Crystal record: Y2ZrIr3 (P4/mmm)

Y2ZrIr3 was derived from Y2HfIr3 (P4/mmm; itself a constructed crystal) by replacing Hf by Zr.

Structure relaxed by r2SCAN in the program VASP. Also run on that structure: the hybrid HSE06 (VASP). Relaxed separately: PBEsol (Quantum ESPRESSO) and the machine-learned potential PET-MAD-S 1.6.

Computing times, on virtual CPUs of a shared Intel Xeon server
Method | k-points | One run
r2SCAN (VASP) | 11×11×3 | not given
PBEsol (Quantum ESPRESSO) | 11×11×3 | 98 s on 6 CPUs
MS0 (VASP) | 11×11×3 | not given
LAK (VASP) | 11×11×3 | not given
HSE06 (VASP) | 12×12×4 | not given
PET-MAD-S 1.6 | n/a | under 1 s on 1 CPU
One run is the wall time to compute the 6-atom cell from scratch, at fixed geometry with those k-points, plus any analysis of its bands, orbitals and charges, which differs between methods. HSE06 (VASP) takes its exact exchange from every second k-point along each axis.

r2SCAN: This metal's shear constants change too much with the k-mesh or smearing to give. HSE06 tends to make a metal's bands too wide and its moments too large, so a GGA is often nearer to measurement. The density of states is a broadened average over interpolated bands, and can be 20% or more from the value at the Fermi level itself.

Property | r2SCAN | HSE06 | PBEsol | PET-MAD-S 1.6
Formation energy (eV/atom) | −0.939 | n/a | −0.787 | −0.922
Volume per atom (Å³) | 19.31 | n/a | 18.77 | 19.39
Bulk modulus (GPa) | 154 | n/a | 154 | 142
Density of states at E_F (states/eV per atom) | 0.44 | 0.30 | 0.49 | n/a

It has no band gap in r2SCAN. It has none in HSE06 either.

At 0 K, PBEsol in the program VASP finds no imaginary vibration at the zone centre.

The crystal is tetragonal (P4/mmm). Its primitive cell in extended XYZ format, in Å:
6
Lattice="3.2827 0 0 0 3.2827 0 0 0 10.7505" pbc="T T T"
Y 0 0 3.572
Y 0 0 7.178
Zr 0 0 0
Ir 1.641 1.641 5.375
Ir 1.641 1.641 1.58
Ir 1.641 1.641 9.171